Relaxed surfaces of La11CsBa2Cu20Au4 (R-3m)

Miller indices refer to the conventional cell with roughly a = 4.4 Å, c = 161.2 Å. A slab's termination, or an adsorbate's site, needn't be the most stable one. Unless it was free, the lattice is the bulk crystal's, which may come from another functional.

A (0001) slab with Ba2Cu4La beyond the crystal's formula (Au4Ba4CsCu24La12), relaxed in PBEsol:
45
Lattice="4.3646 0 0 -2.1823 3.7798 0 0 0 77.3718" pbc="T T F"
Ba 0 0 8.031
Cu 2.182 1.26 10.046
Cu 0 2.52 10.046
La 0 0 11.837
Cu 2.182 1.26 13.633
Cu 0 2.52 13.637
La 0 0 15.469
Au 2.182 1.26 17.412
Cu 0 2.52 17.416
La 0 0 19.363
Cu 2.182 1.26 21.206
Cu 0 2.52 21.201
La 0 0 23.016
Cu 2.182 1.26 24.843
Cu 0 2.52 24.844
La 0 0 26.671
Cu 2.182 1.26 28.486
Cu 0 2.52 28.495
La 0 0 30.315
Cu 0 2.52 32.215
Au 2.182 1.26 32.253
Ba 0 0 34.366
Cs 2.182 1.26 38.686
Ba 0 2.52 43.006
Au 2.182 1.26 45.119
Cu 0 0 45.156
La 0 2.52 47.057
Cu 0 0 48.877
Cu 2.182 1.26 48.886
La 0 2.52 50.701
Cu 0 0 52.528
Cu 2.182 1.26 52.529
La 0 2.52 54.356
Cu 0 0 56.171
Cu 2.182 1.26 56.166
La 0 2.52 58.009
Cu 0 0 59.956
Au 2.182 1.26 59.96
La 0 2.52 61.903
Cu 0 0 63.735
Cu 2.182 1.26 63.739
La 0 2.52 65.535
Cu 0 0 67.326
Cu 2.182 1.26 67.326
Ba 0 2.52 69.341

A (0001) slab with Au2Ba2Cu6La3 beyond the crystal's formula (Au6Ba4CsCu26La14), relaxed in PBEsol:
51
Lattice="4.3646 0 0 -2.1823 3.7798 0 0 0 85.1437" pbc="T T F"
Ba 0 0 7.988
Cu 2.182 1.26 10.107
Au 0 2.52 10.051
La 0 0 12.017
Cu 2.182 1.26 13.847
Cu 0 2.52 13.854
La 0 0 15.662
Cu 2.182 1.26 17.476
Cu 0 2.52 17.479
La 0 0 19.325
Au 2.182 1.26 21.279
Cu 0 2.52 21.277
La 0 0 23.222
Cu 2.182 1.26 25.063
Cu 0 2.52 25.058
La 0 0 26.887
Cu 2.182 1.26 28.719
Cu 0 2.52 28.719
La 0 0 30.548
Cu 2.182 1.26 32.367
Cu 0 2.52 32.376
La 0 0 34.2
Au 2.182 1.26 36.141
Cu 0 2.52 36.098
Ba 0 0 38.25
Cs 2.182 1.26 42.572
Ba 0 2.52 46.894
Cu 0 0 49.046
Au 2.182 1.26 49.003
La 0 2.52 50.944
Cu 0 0 52.768
Cu 2.182 1.26 52.777
La 0 2.52 54.595
Cu 0 0 56.424
Cu 2.182 1.26 56.425
La 0 2.52 58.256
Cu 0 0 60.086
Cu 2.182 1.26 60.081
La 0 2.52 61.922
Cu 0 0 63.867
Au 2.182 1.26 63.865
La 0 2.52 65.819
Cu 0 0 67.665
Cu 2.182 1.26 67.668
La 0 2.52 69.482
Cu 0 0 71.29
Cu 2.182 1.26 71.297
La 0 2.52 73.126
Cu 2.182 1.26 75.037
Au 0 0 75.092
Ba 0 2.52 77.156

A (0001) slab with Au2Ba2Cu18La9 beyond the crystal's formula (Au6Ba4CsCu38La20), relaxed in PBEsol:
69
Lattice="4.3646 0 0 -2.1823 3.7798 0 0 0 107.0733" pbc="T T F"
Ba 0 0 8.007
Cu 2.182 1.26 10.018
Cu 0 2.52 10.018
La 0 0 11.817
Cu 2.182 1.26 13.639
Cu 0 2.52 13.638
La 0 0 15.46
Cu 2.182 1.26 17.274
Cu 0 2.52 17.27
La 0 0 19.115
Cu 2.182 1.26 21.064
Au 0 2.52 21.062
La 0 0 23.004
Cu 2.182 1.26 24.846
Cu 0 2.52 24.85
La 0 0 26.665
Cu 2.182 1.26 28.478
Cu 0 2.52 28.482
La 0 0 30.322
Au 2.182 1.26 32.269
Cu 0 2.52 32.268
La 0 0 34.215
Cu 0 2.52 36.048
Cu 2.182 1.26 36.053
La 0 0 37.872
Cu 2.182 1.26 39.701
Cu 0 2.52 39.701
La 0 0 41.528
Cu 2.182 1.26 43.346
Cu 0 2.52 43.355
La 0 0 45.174
Au 2.182 1.26 47.114
Cu 0 2.52 47.07
Ba 0 0 49.221
Cs 2.182 1.26 53.537
Ba 0 2.52 57.852
Cu 0 0 60.004
Au 2.182 1.26 59.959
La 0 2.52 61.899
Cu 0 0 63.718
Cu 2.182 1.26 63.727
La 0 2.52 65.545
Cu 0 0 67.372
Cu 2.182 1.26 67.373
La 0 2.52 69.201
Cu 0 0 71.025
Cu 2.182 1.26 71.02
La 0 2.52 72.858
Cu 0 0 74.805
Au 2.182 1.26 74.804
La 0 2.52 76.751
Cu 0 0 78.591
Cu 2.182 1.26 78.595
La 0 2.52 80.409
Cu 0 0 82.223
Cu 2.182 1.26 82.227
La 0 2.52 84.069
Au 0 0 86.012
Cu 2.182 1.26 86.009
La 0 2.52 87.958
Cu 0 0 89.803
Cu 2.182 1.26 89.8
La 0 2.52 91.613
Cu 0 0 93.435
Cu 2.182 1.26 93.434
La 0 2.52 95.257
Cu 0 0 97.055
Cu 2.182 1.26 97.056
Ba 0 2.52 99.066

A (0001) slab with Au4Ba2Cu36La20 beyond the crystal's formula (Au12Ba6Cs2Cu76La42), relaxed in PBEsol:
138
Lattice="4.3646 0 0 0 7.5597 0 0 0 107.0733" pbc="T T F"
Ba 0 0.003 7.89
La 2.182 3.782 8.355
Cu 2.182 1.268 9.931
Cu 0 2.527 9.923
Cu 0 5.038 9.923
Cu 2.182 6.297 9.93
La 0 0.003 11.723
La 2.182 3.783 11.8
Cu 2.182 1.257 13.584
Cu 0 2.518 13.604
Cu 0 5.047 13.605
Cu 2.182 6.308 13.584
La 0 0.002 15.414
La 2.182 3.782 15.42
Cu 2.182 1.261 17.234
Cu 0 2.523 17.233
Cu 0 5.042 17.236
Cu 2.182 6.304 17.229
La 0 0.003 19.072
La 2.182 3.783 19.072
Cu 2.182 1.263 21.017
Au 0 2.524 21.017
Cu 0 5.042 21.017
Au 2.182 6.304 21.017
La 0 0.003 22.957
La 2.182 3.783 22.958
Cu 2.182 1.262 24.803
Cu 0 2.523 24.807
Cu 0 5.042 24.803
Cu 2.182 6.303 24.807
La 0 0.002 26.621
La 2.182 3.782 26.621
Cu 2.182 1.261 28.436
Cu 0 2.522 28.44
Cu 0 5.041 28.436
Cu 2.182 6.302 28.44
La 0 0.001 30.284
La 2.182 3.781 30.284
Au 2.182 1.26 32.227
Cu 0 2.521 32.229
Au 0 5.04 32.227
Cu 2.182 6.301 32.229
La 0 0.001 34.174
La 2.182 3.781 34.174
Cu 2.182 1.261 36.012
Cu 0 2.522 36.007
Cu 0 5.041 36.011
Cu 2.182 6.302 36.007
La 0 0.003 37.83
La 2.182 3.782 37.83
Cu 2.182 1.262 39.661
Cu 0 2.523 39.662
Cu 0 5.042 39.662
Cu 2.182 6.303 39.662
La 0 0.003 41.493
La 2.182 3.783 41.493
Cu 2.182 1.262 43.311
Cu 0 2.523 43.32
Cu 0 5.042 43.311
Cu 2.182 6.303 43.32
La 0 0.002 45.141
La 2.182 3.782 45.141
Cu 0 2.522 47.037
Cu 2.182 6.302 47.037
Au 2.182 1.262 47.083
Au 0 5.042 47.084
Ba 0 0.001 49.188
Ba 2.182 3.78 49.187
Cs 2.182 1.261 53.54
Cs 0 5.039 53.533
Ba 0 2.519 57.886
Ba 2.182 6.299 57.886
Au 2.182 1.258 59.989
Cu 2.182 3.778 60.037
Au 0 5.038 59.99
Cu 0 7.558 60.037
La 0 2.518 61.932
La 2.182 6.298 61.933
Cu 2.182 1.258 63.762
Cu 2.182 3.777 63.754
Cu 0 5.038 63.762
Cu 0 7.557 63.754
La 0 2.517 65.58
La 2.182 6.296 65.58
Cu 2.182 1.258 67.412
Cu 2.182 3.777 67.412
Cu 0 5.038 67.412
Cu 0 7.557 67.412
La 0 2.517 69.243
La 2.182 6.297 69.243
Cu 2.182 1.259 71.062
Cu 2.182 3.777 71.066
Cu 0 5.039 71.062
Cu 0 7.557 71.066
La 0 2.519 72.9
La 2.182 6.299 72.9
Au 2.182 1.26 74.846
Cu 2.182 3.778 74.844
Au 0 5.04 74.846
Cu 0 7.558 74.844
La 0 2.519 76.789
La 2.182 6.299 76.789
Cu 2.182 1.259 78.637
Cu 2.182 3.778 78.633
Cu 0 5.039 78.637
Cu 0 7.558 78.633
La 0 2.518 80.452
La 2.182 6.298 80.452
Cu 2.182 1.258 82.271
Cu 2.182 3.777 82.266
Cu 0 5.038 82.271
Cu 0 7.557 82.267
La 0 2.517 84.115
La 2.182 6.296 84.116
Cu 2.182 1.257 86.056
Au 2.182 3.776 86.056
Cu 0 5.037 86.056
Au 0 7.556 86.056
La 0 2.516 88.002
La 2.182 6.297 88.001
Cu 2.182 1.257 89.838
Cu 2.182 3.777 89.841
Cu 0 5.039 89.84
Cu 0 7.555 89.844
La 0 2.518 91.653
La 2.182 6.297 91.659
Cu 2.182 1.252 93.469
Cu 2.182 3.782 93.469
Cu 0 5.042 93.49
Cu 0 7.552 93.49
La 0 2.517 95.273
La 2.182 6.297 95.35
Cu 0 0.003 97.143
Cu 2.182 1.262 97.15
Cu 0 5.031 97.143
Cu 2.182 3.773 97.15
La 0 2.517 98.719
Ba 2.182 6.297 99.183

A (0001) slab with Au2Cu18La11 beyond the crystal's formula (Au6Ba2CsCu38La22), relaxed in PBEsol:
69
Lattice="4.3646 0 0 -2.1823 3.7798 0 0 0 107.0733" pbc="T T F"
La 0 0 8.493
Cu 2.182 1.26 10.082
Cu 0 2.52 10.082
La 0 0 11.95
Cu 2.182 1.26 13.789
Cu 0 2.52 13.79
La 0 0 15.611
Cu 2.182 1.26 17.432
Cu 0 2.52 17.427
La 0 0 19.261
Cu 2.182 1.26 21.207
Au 0 2.52 21.206
La 0 0 23.151
Cu 2.182 1.26 24.993
Cu 0 2.52 24.997
La 0 0 26.806
Cu 2.182 1.26 28.617
Cu 0 2.52 28.621
La 0 0 30.461
Au 2.182 1.26 32.405
Cu 0 2.52 32.406
La 0 0 34.348
Cu 2.182 1.26 36.184
Cu 0 2.52 36.18
La 0 0 37.999
Cu 2.182 1.26 39.825
Cu 0 2.52 39.825
La 0 0 41.647
Cu 2.182 1.26 43.461
Cu 0 2.52 43.47
La 0 0 45.286
Au 2.182 1.26 47.22
Cu 0 2.52 47.18
Ba 0 0 49.321
Cs 2.182 1.26 53.537
Ba 0 2.52 57.752
Cu 0 0 59.894
Au 2.182 1.26 59.853
La 0 2.52 61.787
Cu 0 0 63.603
Cu 2.182 1.26 63.612
La 0 2.52 65.426
Cu 0 0 67.248
Cu 2.182 1.26 67.248
La 0 2.52 69.074
Cu 0 0 70.894
Cu 2.182 1.26 70.889
La 0 2.52 72.725
Cu 0 0 74.667
Au 2.182 1.26 74.668
La 0 2.52 76.612
Cu 0 0 78.452
Cu 2.182 1.26 78.456
La 0 2.52 80.267
Cu 0 0 82.077
Cu 2.182 1.26 82.081
La 0 2.52 83.922
Au 0 0 85.867
Cu 2.182 1.26 85.867
La 0 2.52 87.812
Cu 0 0 89.646
Cu 2.182 1.26 89.642
La 0 2.52 91.462
Cu 0 0 93.284
Cu 2.182 1.26 93.284
La 0 2.52 95.123
Cu 0 0 96.991
Cu 2.182 1.26 96.991
La 0 2.52 98.58
